Relaxed crystal structures

Cu2CdSiTeS3 (Cm), relaxed in r2SCAN:
{"group": "Cm", "cell": {"a": 7.997, "b": 7.938, "c": 6.551, "beta": 125.76}, "sites": [["Cu", "4b", 0, 0.2243, 0], ["Cd", "2a", 0.4897, 0, 0.4568], ["Si", "2a", 0.9613, 0, 0.4619], ["Te", "2a", 0.3454, 0, 0.7517], ["S", "2a", 0.8821, 0, 0.7249], ["S", "4b", 0.3495, 0.2834, 0.2149]]}

Cu2CdSiTeS3 (Pmn21), relaxed in r2SCAN:
{"group": "Pmn2_1", "cell": {"a": 7.778, "b": 6.84, "c": 6.369}, "sites": [["Cu", "4b", 0.2281, 0.3481, 0], ["Cd", "2a", 0, 0.8569, 0.9501], ["Si", "2a", 0, 0.2058, 0.4887], ["Te", "2a", 0, 0.8505, 0.3891], ["S", "2a", 0, 0.2136, 0.8279], ["S", "4b", 0.2238, 0.3474, 0.3598]]}

BeSiAsP (Cc), relaxed in r2SCAN:
{"group": "Cc", "cell": {"a": 7.39, "b": 7.39, "c": 6.372, "beta": 125.22}, "sites": [["Be", "4a", 0, 0.133, 0], ["Si", "4a", 0.0134, 0.3807, 0.4999], ["As", "4a", 0.1241, 0.1164, 0.7501], ["P", "4a", 0.1392, 0.3685, 0.2499]]}

BeSiAsP (I212121), relaxed in r2SCAN:
{"group": "I2_12_12_1", "cell": {"a": 5.234, "b": 5.22, "c": 10.416}, "sites": [["Be", "4c", 0, 0.25, 0.131], ["Si", "4c", 0, 0.25, 0.6287], ["P", "4a", 0.7607, 0, 0.25], ["As", "4b", 0.25, 0.0192, 0]]}
